Relaxed structures from a DFT study of one added water molecule (whole or as two hydroxyls) in amorphous In-Zn oxide (In:Zn = 1:3)

They can include metastable forms and reference structures, such as a clean host or a free molecule. Learned potentials proposed many of the starting structures, and made any amorphous part.

A periodic cell (H2In18O82Zn54), relaxed in r2SCAN:
156
Lattice="12.3963 0 0 0 12.3963 0 0 0 12.3963" pbc="T T T"
Zn 5.541 1.798 0.159
O 2.645 4.511 0.192
In 10.122 6.789 0.154
O 1.696 7.216 0.155
O 11.093 8.729 0.206
O 10.425 2.1 0.34
O 1.575 1.451 0.421
Zn 7.263 4.393 0.412
O 9.089 5.023 0.612
Zn 5.149 11.157 0.615
Zn 7.23 8.751 0.724
Zn 3.236 8.165 0.869
Zn 0.634 5.668 0.99
Zn 8.648 2.149 1.137
O 1.202 10.266 1.097
Zn 12.251 2.022 1.232
O 4.663 6.733 1.227
O 5.696 3.712 1.426
Zn 12.166 11.532 1.388
O 4.638 0.6 1.489
O 8.745 8.014 1.546
O 6.536 10.261 1.688
O 12.119 3.87 1.824
In 3.874 4.762 1.831
In 8.393 11.151 1.831
Zn 2.773 0.955 1.89
O 11.419 6.569 2.015
Zn 10.534 8.951 2.071
O 7.896 0.678 2.209
In 10.237 4.603 2.339
O 10.408 10.919 2.3
O 1.986 5.491 2.622
O 12.118 0.629 2.697
O 3.332 8.617 2.736
O 8.6 3.34 2.777
Zn 5.95 0.611 2.862
Zn 1.976 10.035 2.908
O 6.745 6.092 3.136
In 5.249 7.702 3.109
O 2.326 2.424 3.266
Zn 0.999 3.927 3.303
O 2.329 11.936 3.34
In 6.525 4.013 3.436
In 8.353 7.331 3.622
Zn 8.44 1.707 3.865
O 4.452 4.468 3.917
O 10.093 8.551 3.92
Zn 10.791 12.076 3.871
In 2.239 7.041 3.966
O 0.827 8.618 3.967
O 6.523 2.028 4.103
O 9.862 5.682 4.082
In 11.58 7.045 4.177
O 6.755 8.618 4.159
In 1.051 1.046 4.305
O 5.593 11.809 4.376
Zn 3.562 2.991 4.731
Zn 3.701 11.666 4.723
O 0.007 2.978 4.798
O 4.093 7.158 4.829
O 8.564 11.082 4.835
O 9.927 1.118 4.869
Zn 6.727 10.377 4.855
O 0.738 5.944 5.136
O 11.813 10.979 5.328
O 3.97 1.224 5.514
Zn 8.613 5.068 5.494
Zn 5.161 5.655 5.52
Zn 5.876 0.967 5.645
In 10.063 9.826 5.623
O 2.944 10.13 5.587
O 6.693 4.439 5.659
Zn 10.796 2.568 5.841
O 8.353 6.937 5.808
In 0.949 9.513 5.943
Zn 0.852 4.154 6.098
Zn 8.736 0.146 6.172
O 11.523 8.041 6.225
O 1.184 0.66 6.329
O 2.684 3.543 6.471
O 9.354 3.704 6.557
In 3.962 8.627 6.61
O 5.875 9.77 6.655
O 7.301 1.217 6.864
Zn 7.467 3.168 7.007
Zn 9.891 7.273 6.982
In 7.051 8.048 6.957
O 5.187 6.958 7.069
O 1.996 7.913 7.138
Zn 12.212 11.96 7.148
Zn 0.402 6.683 7.17
O 8.957 9.051 7.245
In 2.918 1.351 7.277
O 10.049 11.741 7.393
O 11.181 2.303 7.788
O 0.109 4.814 7.813
H 5.118 4.386 7.905
O 0.992 10.421 7.926
Zn 10.536 4.211 8.148
Zn 2.59 4.207 8.309
Zn 5.543 10.793 8.303
O 4.16 12.291 8.299
H 6.688 1.045 8.442
O 9.905 6.11 8.45
O 4.538 4.651 8.633
Zn 9.096 10.499 8.563
Zn 10.397 0.794 8.702
O 7.134 3.859 8.838
Zn 0.345 2.219 8.861
Zn 5.111 6.583 8.95
O 7.035 7.188 8.919
O 3.997 9.545 8.865
Zn 2.65 11.091 8.909
O 2.269 2.309 8.987
Zn 1.538 8.582 8.953
O 0.049 7.324 9.137
O 12.227 0.162 9.18
O 7.286 10.412 9.347
O 6.497 1.111 9.409
Zn 10.637 7.754 9.576
In 8.251 5.592 9.713
O 10.504 9.749 9.731
Zn 12.24 10.661 9.662
Zn 0.187 5.539 9.892
O 9.63 3.863 10.04
O 1.988 4.858 9.996
O 9.138 0.625 10.107
In 8.075 2.417 10.095
Zn 7.613 8.607 10.144
Zn 4.477 0.629 10.171
Zn 5.501 3.786 10.153
O 4.159 7.035 10.543
O 1.235 9.6 10.596
O 2.522 12.181 10.591
Zn 4.501 9.016 10.661
Zn 7.389 11.879 10.695
O 0.17 2.579 10.801
O 9.1 7.368 10.778
O 4.384 2.483 11.036
Zn 0.706 0.572 11.079
O 6.576 5.19 11.136
In 2.269 2.965 11.243
Zn 2.683 6.062 11.317
Zn 10.972 3.636 11.49
O 6.294 8.46 11.544
O 5.7 12.241 11.534
Zn 10.29 10.17 11.613
O 11.71 5.489 11.667
Zn 10.098 0.456 11.775
Zn 5.588 6.646 11.907
Zn 2.287 10.815 11.909
O 11.693 11.756 11.883
O 7.389 2.462 12.076
O 8.774 11.248 12.139
Zn 0.578 8.732 12.242
O 3.885 9.783 12.335

A periodic cell (H2In18O82Zn54), relaxed in HSE06:
156
Lattice="12.3963 0 0 0 12.3963 0 0 0 12.3963" pbc="T T T"
Zn 5.544 1.795 0.137
O 2.677 4.498 0.198
In 10.117 6.784 0.154
O 1.701 7.213 0.162
O 11.084 8.717 0.213
O 10.432 2.1 0.332
O 1.574 1.463 0.429
Zn 7.262 4.403 0.411
O 9.095 5.028 0.628
Zn 5.145 11.183 0.581
Zn 7.213 8.779 0.78
Zn 3.242 8.161 0.88
Zn 0.619 5.687 1.013
Zn 8.663 2.19 1.134
O 1.198 10.254 1.107
O 4.673 6.724 1.238
Zn 12.246 2.027 1.253
O 5.701 3.735 1.434
Zn 12.166 11.524 1.391
O 4.647 0.613 1.482
O 8.735 7.981 1.543
O 6.578 10.359 1.635
In 8.424 11.218 1.743
In 3.878 4.764 1.837
Zn 2.781 0.96 1.898
O 12.092 3.875 1.851
O 11.409 6.574 2.031
Zn 10.493 8.944 2.074
O 7.915 0.706 2.194
O 10.392 10.914 2.292
In 10.227 4.631 2.356
O 1.991 5.488 2.624
O 12.117 0.614 2.713
O 8.602 3.363 2.785
O 3.319 8.585 2.752
Zn 5.966 0.581 2.857
Zn 1.981 10.023 2.914
In 5.217 7.651 3.129
O 6.725 6.074 3.208
O 2.315 2.418 3.277
Zn 0.989 3.928 3.311
O 2.33 11.932 3.346
In 6.507 3.997 3.436
In 8.332 7.34 3.617
Zn 8.443 1.722 3.854
O 4.445 4.456 3.911
O 10.078 8.544 3.931
Zn 10.783 12.06 3.881
In 2.222 7.026 3.974
O 0.827 8.603 3.988
O 6.746 8.668 3.987
O 6.522 2.022 4.086
O 9.841 5.708 4.088
In 11.569 7.051 4.182
In 1.052 1.046 4.301
O 5.592 11.803 4.382
Zn 3.549 2.989 4.741
Zn 3.698 11.665 4.734
O 0.012 2.966 4.811
O 4.07 7.137 4.843
Zn 6.732 10.361 4.832
O 9.915 1.111 4.867
O 8.565 11.06 4.884
O 0.721 5.931 5.115
O 11.802 10.944 5.34
O 3.972 1.224 5.529
Zn 8.572 5.08 5.479
Zn 5.175 5.651 5.524
Zn 5.881 0.97 5.631
In 10.056 9.806 5.63
O 2.945 10.114 5.593
O 6.679 4.412 5.665
Zn 10.786 2.563 5.836
O 8.285 6.958 5.798
In 0.954 9.504 5.945
Zn 0.845 4.15 6.111
Zn 8.74 0.137 6.184
O 11.507 8.014 6.22
O 1.192 0.636 6.31
O 2.674 3.536 6.478
O 9.357 3.729 6.54
In 3.956 8.612 6.602
O 5.877 9.738 6.635
O 7.302 1.219 6.86
Zn 9.858 7.249 6.943
Zn 7.485 3.166 7.013
In 7.053 8.055 7.022
O 5.19 6.97 7.074
O 1.991 7.912 7.128
Zn 12.217 11.948 7.145
Zn 0.388 6.682 7.169
In 2.906 1.342 7.268
O 8.965 9.036 7.254
O 10.059 11.742 7.406
O 11.185 2.313 7.781
O 0.103 4.818 7.819
H 5.144 4.382 7.916
O 0.997 10.409 7.924
Zn 10.528 4.221 8.136
Zn 2.614 4.182 8.325
Zn 5.538 10.778 8.282
O 4.154 12.291 8.291
H 6.713 1.073 8.433
O 9.881 6.122 8.438
O 4.556 4.647 8.63
Zn 9.113 10.488 8.563
Zn 10.41 0.8 8.689
O 7.152 3.87 8.846
Zn 0.345 2.22 8.867
O 7.025 7.189 8.95
Zn 1.515 8.578 8.944
O 4.011 9.541 8.87
Zn 2.662 11.082 8.916
O 2.274 2.29 8.977
Zn 5.103 6.576 8.952
O 0.045 7.314 9.138
O 12.237 0.165 9.175
O 7.292 10.403 9.336
O 6.519 1.137 9.396
Zn 10.629 7.75 9.56
In 8.256 5.598 9.717
O 10.517 9.743 9.73
Zn 12.249 10.667 9.658
Zn 0.204 5.539 9.898
O 9.634 3.882 10.044
O 1.999 4.847 10.007
O 9.147 0.669 10.09
In 8.085 2.441 10.103
Zn 4.466 0.642 10.154
Zn 5.511 3.791 10.159
Zn 7.611 8.606 10.178
O 4.16 7.032 10.552
O 1.228 9.589 10.598
Zn 7.391 11.905 10.649
O 2.518 12.166 10.597
Zn 4.506 9.008 10.672
O 0.188 2.587 10.803
O 9.106 7.356 10.781
O 4.376 2.49 11.027
Zn 0.724 0.58 11.08
O 6.584 5.198 11.137
In 2.271 2.971 11.257
Zn 2.692 6.049 11.335
Zn 10.979 3.645 11.494
O 5.703 12.261 11.502
O 6.302 8.463 11.58
Zn 10.321 10.169 11.609
Zn 10.129 0.471 11.736
O 11.712 5.497 11.677
Zn 5.593 6.654 11.906
Zn 2.279 10.788 11.904
O 11.71 11.76 11.883
O 7.393 2.478 12.071
O 8.805 11.27 12.083
Zn 0.572 8.722 12.252
O 3.886 9.783 12.341

A periodic cell (H2In18O82Zn54), relaxed in r2SCAN:
156
Lattice="12.3963 0 0 0 12.3963 0 0 0 12.3963" pbc="T T T"
Zn 5.508 2.025 0.147
O 10.429 2.105 0.239
O 2.502 4.563 0.181
In 10.142 6.833 0.21
O 11.148 8.75 0.244
O 1.786 7.278 0.263
O 1.584 1.51 0.364
Zn 7.272 4.439 0.416
Zn 5.137 11.349 0.408
O 9.116 5.034 0.612
Zn 0.66 5.694 1.005
Zn 3.365 8.194 0.985
O 1.25 10.256 1.139
Zn 12.254 2.04 1.189
Zn 8.724 2.212 1.165
O 5.675 3.735 1.341
O 4.654 6.631 1.286
Zn 6.936 8.875 1.299
O 4.653 0.697 1.373
Zn 12.241 11.551 1.366
O 8.758 8.115 1.531
O 6.561 10.758 1.597
In 8.545 11.226 1.693
Zn 2.786 0.971 1.84
O 12.056 3.867 1.801
In 3.776 4.686 1.77
O 11.422 6.579 2.047
Zn 10.547 8.983 2.09
O 8.049 0.713 2.194
O 10.501 10.941 2.282
In 10.221 4.652 2.398
Zn 6.056 0.399 2.706
O 12.141 0.657 2.659
O 1.914 5.48 2.67
O 8.611 3.377 2.809
O 3.397 8.485 2.895
Zn 2.053 9.968 2.939
O 6.902 5.978 3.126
O 2.298 2.428 3.205
Zn 0.937 3.906 3.283
In 5.205 7.245 3.31
O 2.348 11.923 3.305
In 6.447 3.974 3.438
O 6.693 8.702 3.455
In 8.396 7.378 3.562
O 4.412 4.471 3.758
Zn 8.434 1.726 3.861
O 6.492 1.972 3.936
O 10.127 8.584 3.941
Zn 10.842 12.085 3.854
O 0.884 8.603 4.022
O 9.869 5.745 4.143
In 2.264 6.964 4.075
In 11.616 7.084 4.181
In 1.066 1.048 4.267
O 5.602 11.768 4.332
Zn 3.548 3.039 4.65
Zn 6.708 10.247 4.677
Zn 3.712 11.701 4.699
O 9.933 1.094 4.841
O 12.374 2.998 4.787
O 8.546 10.962 4.808
O 4.086 6.924 5.071
O 0.714 5.967 5.224
Zn 8.459 5.132 5.438
O 11.851 11.003 5.355
Zn 5.847 0.998 5.484
O 3.94 1.271 5.461
O 2.99 10.172 5.625
O 6.59 4.387 5.694
O 8.21 7.035 5.737
In 10.102 9.836 5.667
Zn 10.734 2.601 5.791
In 0.991 9.538 5.966
Zn 8.737 0.056 6.063
Zn 0.807 4.154 6.116
O 11.535 8.066 6.23
O 1.146 0.743 6.297
Zn 5.052 5.434 6.287
O 2.679 3.643 6.394
O 9.301 3.779 6.472
O 6.011 9.71 6.534
In 4.014 8.664 6.608
O 7.35 1.242 6.652
Zn 9.884 7.215 6.829
Zn 7.453 3.163 6.995
In 2.831 1.562 7.208
Zn 0.418 6.689 7.172
O 2.037 7.962 7.185
In 7.146 8.051 7.204
Zn 12.26 11.996 7.164
O 5.245 7.148 7.263
O 9.052 8.996 7.308
O 10.001 11.691 7.366
H 6.878 0.574 7.749
O 11.063 2.333 7.756
O 0.055 4.788 7.841
O 1.073 10.48 7.946
Zn 10.477 4.271 8.069
Zn 2.737 4.345 8.294
O 4.624 4.765 8.315
Zn 5.93 10.552 8.334
O 3.948 0.261 8.369
H 5.384 0.3 8.399
O 9.807 6.14 8.361
O 6.386 0.069 8.538
Zn 10.334 0.778 8.612
Zn 9.211 10.428 8.627
Zn 0.24 2.39 8.817
Zn 2.78 11.132 8.831
O 7.159 3.61 8.882
O 4.239 9.73 8.93
O 2.156 2.498 8.952
Zn 1.492 8.6 8.965
Zn 5.093 6.529 9.072
O 7.033 7.195 9.133
O 0.035 7.311 9.078
O 12.169 0.22 9.153
Zn 10.628 7.761 9.488
O 7.505 10.181 9.54
O 10.654 9.74 9.734
Zn 12.347 10.738 9.701
Zn 5.421 3.849 9.848
In 8.277 5.614 9.775
Zn 0.189 5.553 9.886
O 9.014 0.656 10.013
O 2.037 5.015 9.964
O 9.7 3.988 10.063
In 8.234 2.526 10.243
Zn 4.16 0.711 10.309
Zn 7.664 8.509 10.522
O 1.27 9.562 10.619
O 2.442 12.149 10.607
O 4.215 7.116 10.655
Zn 4.611 9.056 10.741
Zn 7.422 11.798 10.683
O 0.131 2.667 10.772
O 9.215 7.33 10.799
O 4.367 2.607 10.941
Zn 0.697 0.668 11.043
O 6.574 5.164 11.094
In 2.218 3.093 11.151
O 5.719 0.014 11.286
Zn 2.675 6.177 11.341
Zn 11.011 3.744 11.568
Zn 10.386 10.151 11.596
Zn 10.145 0.469 11.655
O 11.769 5.569 11.695
O 6.336 8.457 11.904
Zn 2.284 10.779 11.925
O 11.752 11.783 11.852
Zn 5.649 6.619 11.996
O 8.889 11.297 12.03
O 7.428 2.477 12.116
Zn 0.623 8.717 12.293
O 3.93 9.845 12.387

A periodic cell (H2In18O82Zn54), relaxed in HSE06:
156
Lattice="12.3963 0 0 0 12.3963 0 0 0 12.3963" pbc="T T T"
O 3.938 9.85 0
Zn 5.502 2.045 0.147
O 10.429 2.105 0.238
O 2.538 4.554 0.186
In 10.145 6.829 0.208
O 11.141 8.74 0.246
O 1.792 7.278 0.261
O 1.583 1.517 0.378
Zn 7.276 4.449 0.409
Zn 5.159 11.356 0.406
O 9.125 5.043 0.625
Zn 0.658 5.712 1.018
Zn 3.368 8.195 0.992
O 1.246 10.25 1.146
Zn 12.248 2.039 1.208
Zn 8.726 2.235 1.167
O 5.678 3.756 1.344
O 4.672 6.642 1.297
Zn 6.958 8.874 1.295
O 4.661 0.704 1.37
Zn 12.232 11.539 1.373
O 8.758 8.08 1.539
O 6.594 10.756 1.585
In 8.552 11.268 1.649
O 12.041 3.868 1.819
In 3.789 4.71 1.775
Zn 2.791 0.973 1.852
O 11.421 6.582 2.055
Zn 10.519 8.975 2.09
O 8.052 0.728 2.188
O 10.475 10.933 2.276
In 10.219 4.667 2.401
Zn 6.059 0.406 2.709
O 12.136 0.641 2.674
O 1.925 5.482 2.668
O 8.613 3.396 2.81
O 3.392 8.477 2.9
Zn 2.052 9.967 2.945
O 2.284 2.417 3.22
O 6.886 5.977 3.169
Zn 0.937 3.908 3.284
In 5.204 7.257 3.317
O 2.346 11.924 3.316
In 6.43 3.975 3.435
O 6.694 8.695 3.45
In 8.388 7.369 3.566
O 4.403 4.448 3.75
Zn 8.437 1.744 3.852
O 6.493 1.982 3.928
O 10.118 8.567 3.944
Zn 10.828 12.072 3.86
O 0.885 8.594 4.035
O 9.863 5.752 4.136
In 2.259 6.963 4.069
In 11.613 7.083 4.183
In 1.06 1.049 4.266
O 5.602 11.766 4.326
Zn 3.537 3.026 4.658
Zn 6.715 10.25 4.672
Zn 3.71 11.705 4.713
O 9.924 1.093 4.839
O 12.379 2.994 4.797
O 8.554 10.951 4.834
O 4.078 6.921 5.057
O 0.713 5.964 5.2
Zn 8.444 5.12 5.418
O 11.837 10.97 5.36
Zn 5.851 1.002 5.47
O 3.942 1.265 5.481
O 2.988 10.157 5.622
O 6.586 4.37 5.695
O 8.198 7.024 5.737
In 10.099 9.812 5.657
Zn 10.736 2.593 5.798
In 0.994 9.533 5.965
Zn 8.75 0.051 6.074
Zn 0.809 4.16 6.118
O 11.524 8.043 6.223
O 1.142 0.725 6.283
Zn 5.064 5.427 6.301
O 2.673 3.627 6.403
O 9.306 3.787 6.469
O 6.002 9.686 6.527
O 7.35 1.236 6.647
In 4.008 8.647 6.582
Zn 9.867 7.203 6.821
Zn 7.467 3.155 7
In 2.81 1.554 7.205
Zn 0.411 6.695 7.165
O 2.033 7.968 7.169
In 7.141 8.045 7.188
Zn 12.251 11.984 7.161
O 5.239 7.152 7.253
O 9.045 8.991 7.288
O 10.018 11.701 7.379
H 6.852 0.566 7.729
O 11.067 2.341 7.765
O 0.053 4.806 7.834
O 1.068 10.475 7.942
Zn 10.48 4.28 8.062
Zn 2.746 4.322 8.309
O 4.624 4.772 8.325
Zn 5.918 10.539 8.323
O 3.926 0.269 8.366
H 5.356 0.289 8.373
O 9.805 6.149 8.369
O 6.353 0.058 8.5
Zn 10.335 0.785 8.618
Zn 9.224 10.412 8.611
Zn 0.239 2.367 8.839
Zn 2.78 11.134 8.842
O 7.17 3.604 8.891
O 4.233 9.732 8.942
O 2.156 2.487 8.953
Zn 1.478 8.606 8.954
Zn 5.099 6.537 9.066
O 7.042 7.195 9.11
O 0.037 7.313 9.083
O 12.171 0.227 9.16
Zn 10.63 7.761 9.492
O 7.51 10.186 9.519
O 10.659 9.74 9.734
Zn 12.349 10.745 9.702
Zn 5.433 3.849 9.846
In 8.286 5.63 9.777
Zn 0.202 5.559 9.886
O 9.007 0.694 10.013
O 2.039 5.004 9.978
O 9.698 4.008 10.073
Zn 4.161 0.712 10.305
In 8.245 2.555 10.26
Zn 7.661 8.511 10.503
O 1.266 9.564 10.619
O 2.445 12.146 10.621
O 4.219 7.115 10.655
Zn 4.606 9.057 10.749
Zn 7.427 11.808 10.653
O 0.146 2.672 10.788
O 9.214 7.33 10.805
O 4.361 2.61 10.937
Zn 0.713 0.67 11.065
O 6.591 5.182 11.09
In 2.22 3.101 11.16
O 5.726 0.009 11.272
Zn 2.69 6.166 11.352
Zn 10.155 0.477 11.639
Zn 11.018 3.75 11.574
Zn 10.402 10.152 11.595
O 11.772 5.576 11.702
O 6.348 8.466 11.897
Zn 2.287 10.761 11.925
O 11.755 11.787 11.857
Zn 5.653 6.637 11.989
O 8.901 11.304 12.006
O 7.429 2.494 12.116
Zn 0.621 8.716 12.297
